Relaxed crystal structures

Ta4SiSb2I2 (C2/m), relaxed in r2SCAN+rVV10:
{"group": "C2/m", "cell": {"a": 21.356, "b": 4.806, "c": 10.667, "beta": 120.71}, "sites": [["Ta", "4i", 0.0465, 0, 0.2442], ["Ta", "4i", 0.1136, 0, 0.0357], ["Ta", "4i", 0.1148, 0.5, 0.2017], ["Ta", "4i", 0.0488, 0.5, 0.8503], ["Si", "4g", 0, 0.2504, 0], ["Sb", "4i", 0.1977, 0, 0.3464], ["Sb", "4i", 0.0842, 0, 0.7427], ["I", "4i", 0.083, 0.5, 0.4365], ["I", "4i", 0.204, 0.5, 0.0695]]}

TaSbIF7 (P21), relaxed in r2SCAN+rVV10:
{"group": "P2_1", "cell": {"a": 9.7, "b": 4.717, "c": 8.548, "beta": 106.67}, "sites": [["Ta", "2a", 0.2889, 0.75, 0.5755], ["Sb", "2a", 0.0989, 0.1778, 0.8649], ["I", "2a", 0.316, -0.0865, 0.0886], ["F", "2a", -0.0313, 0.8702, 0.8931], ["F", "2a", 0.2787, 0.4429, 0.7192], ["F", "2a", 0.1419, -0.0866, 0.6906], ["F", "2a", 0.2568, 1.0878, 0.4566], ["F", "2a", 0.4159, 0.5837, 0.4796], ["F", "2a", 0.4279, 0.9276, 0.7443], ["F", "2a", 0.1167, 0.6161, 0.4225]]}

TaSbIF7 (P-1), no spin, relaxed in r2SCAN+rVV10:
{"group": "P-1", "cell": {"a": 9.733, "b": 4.813, "c": 9.066, "alpha": 68.32, "beta": 109.3, "gamma": 99.89}, "sites": [["Ta", "2i", 0.2806, 0.6871, 0.5691], ["Sb", "2i", 0.0694, -0.0309, 0.8417], ["I", "2i", 0.3147, 0.7587, 0.0785], ["F", "2i", 0.0443, 0.2651, -0.0594], ["F", "2i", 0.1943, 0.3447, 0.7383], ["F", "2i", 0.1539, 0.9119, 0.6016], ["F", "2i", 0.3405, 0.9993, 0.4069], ["F", "2i", 0.3827, 0.3867, 0.5749], ["F", "2i", 0.4254, 0.7428, 0.7524], ["F", "2i", 0.1131, 0.5897, 0.4073]]}

Hf2SbS5I (C2/m), relaxed in r2SCAN+rVV10:
{"group": "C2/m", "cell": {"a": 29.554, "b": 3.73, "c": 8.634, "beta": 104.4}, "sites": [["Hf", "4i", 0.2871, 0, 0.1648], ["Hf", "4i", 0.3598, 0.5, 0.4991], ["S", "4i", 0.226, 0.5, 0.1363], ["S", "4i", 0.2994, 0, 0.4669], ["S", "4i", 0.3761, 0.5, 0.7972], ["S", "4i", 0.3477, 0.5, 0.1951], ["S", "4i", 0.4217, 0, 0.5189], ["Sb", "4i", 0.4406, 0, 0.8182], ["I", "4i", 0.5226, 0.5, 0.7935]]}

Zr2SbSe5I (C2/m), relaxed in r2SCAN+rVV10:
{"group": "C2/m", "cell": {"a": 30.358, "b": 3.87, "c": 9.035, "beta": 104.46}, "sites": [["Zr", "4i", 0.2879, 0, 0.1643], ["Zr", "4i", 0.3624, 0.5, 0.4973], ["Se", "4i", 0.224, 0.5, 0.1401], ["Se", "4i", 0.2993, 0, 0.4698], ["Se", "4i", 0.3771, 0.5, 0.7988], ["Se", "4i", 0.3512, 0.5, 0.1904], ["Se", "4i", 0.4276, 0, 0.5133], ["Sb", "4i", 0.4433, 0, 0.8122], ["I", "4i", 0.5236, 0.5, 0.8066]]}

Zr2SbSe5I (C2/m), no spin, relaxed in r2SCAN+rVV10:
{"group": "C2/m", "cell": {"a": 14.473, "b": 3.873, "c": 18.419, "beta": 95.78}, "sites": [["Zr", "4i", 0.2955, 0, 0.9223], ["Zr", "4i", 0.3938, 0.5, 0.7696], ["Se", "4i", 0.3642, 0.5, 0.0155], ["Se", "4i", 0.4584, 0, 0.8627], ["Se", "4i", 0.5489, 0.5, 0.7045], ["Se", "4i", 0.2292, 0.5, 0.8289], ["Se", "4i", 0.3193, 0, 0.6758], ["Sb", "4i", 0.4717, 0, 0.6088], ["I", "4i", 0.3653, 0.5, 0.4974]]}

TaSbI2F6 (P-1), no spin, relaxed in r2SCAN+rVV10:
{"group": "P-1", "cell": {"a": 8.192, "b": 5.372, "c": 11.474, "alpha": 90.64, "beta": 77.22, "gamma": 69.27}, "sites": [["Ta", "2i", 0.2023, 0.1438, 0.1125], ["Sb", "2i", 0.7936, 0.9253, 0.2549], ["I", "2i", 0.5666, 0.4534, 0.2815], ["I", "2i", 0.7898, 0.8564, 0.4868], ["F", "2i", 0.0182, 0.0422, 0.2401], ["F", "2i", 0.0905, 0.4867, 0.2054], ["F", "2i", 0.0119, 0.2452, 1.0338], ["F", "2i", 0.3518, 0.0426, 0.2211], ["F", "2i", 0.3557, 0.2361, -0.0072], ["F", "2i", 0.2787, 0.7901, 0.0483]]}

SbIF8 (P-1), relaxed in r2SCAN+rVV10:
{"group": "P-1", "cell": {"a": 5.584, "b": 4.958, "c": 11.057, "alpha": 83.46, "beta": 91.96, "gamma": 85.82}, "sites": [["Sb", "1a", 0, 0, 0], ["Sb", "1b", 0, 0, 0.5], ["I", "2i", 0.6213, 0.404, 0.2477], ["F", "2i", 0.534, 0.6234, 0.1023], ["F", "2i", 0.5032, 0.6965, 0.3282], ["F", "2i", 0.2285, 0.1247, 0.1036], ["F", "2i", 0.0293, 0.6622, 0.0967], ["F", "2i", 0.255, -0.1189, 0.8969], ["F", "2i", 0.1673, 0.2974, 0.4391], ["F", "2i", 0.6987, 0.2149, 0.4572], ["F", "2i", 0.0192, 0.1066, 0.6581]]}

ScSb2S4I (P21/m), relaxed in r2SCAN+rVV10:
{"group": "P2_1/m", "cell": {"a": 9.233, "b": 3.858, "c": 11.795, "beta": 90.72}, "sites": [["Sc", "2e", 0.1492, 0.25, 0.0529], ["S", "2e", 0.9985, 0.75, 0.1293], ["S", "2e", 0.3215, 0.25, 0.2333], ["S", "2e", 0.324, 0.75, 0.9758], ["Sb", "2e", 0.474, 0.75, 0.1561], ["I", "2e", 0.6516, 0.75, 0.4057], ["Sb", "2e", 0.9148, 0.25, 0.3752], ["S", "2e", 0.1052, 0.75, 0.4135]]}

Sb3S4I (P21/m), no spin, relaxed in r2SCAN+rVV10:
{"group": "P2_1/m", "cell": {"a": 10.501, "b": 3.93, "c": 11.019, "beta": 106.09}, "sites": [["Sb", "2e", 0.0269, 0.25, 0.6808], ["Sb", "2e", 0.1671, 0.75, 0.0061], ["Sb", "2e", 0.5872, 0.75, 0.3961], ["S", "2e", 0.1372, 0.75, 0.5993], ["S", "2e", 0.229, 0.25, 0.869], ["S", "2e", 0.942, 0.75, 0.8601], ["S", "2e", 0.3623, 0.75, 0.43], ["I", "2e", 0.4646, 0.25, 0.1799]]}

Zr2SbSe5I (P21/m), no spin, relaxed in r2SCAN+rVV10:
{"group": "P2_1/m", "cell": {"a": 20.777, "b": 3.883, "c": 6.348, "beta": 90.61}, "sites": [["Zr", "2e", 0.0785, 0.25, 0.0051], ["Zr", "2e", 0.2354, 0.75, 0.0217], ["Se", "2e", 0.0261, 0.75, 0.2469], ["Se", "2e", 0.1826, 0.25, 0.2605], ["Se", "2e", 0.3379, 0.75, 0.2806], ["Se", "2e", 0.1313, 0.75, 0.7653], ["Se", "2e", 0.2895, 0.25, 0.7773], ["Sb", "2e", 0.3926, 0.25, 0.034], ["I", "2e", 0.4624, 0.75, 0.7272]]}

Sb3S4I (P21/m), relaxed in r2SCAN+rVV10:
{"group": "P2_1/m", "cell": {"a": 10.501, "b": 3.93, "c": 11.018, "beta": 106.12}, "sites": [["Sb", "2e", 0.0271, 0.25, 0.6809], ["Sb", "2e", 0.1673, 0.75, 0.0064], ["Sb", "2e", 0.5874, 0.75, 0.3963], ["S", "2e", 0.1372, 0.75, 0.5992], ["S", "2e", 0.2291, 0.25, 0.8693], ["S", "2e", 0.942, 0.75, 0.8601], ["S", "2e", 0.3622, 0.75, 0.4298], ["I", "2e", 0.4649, 0.25, 0.1799]]}
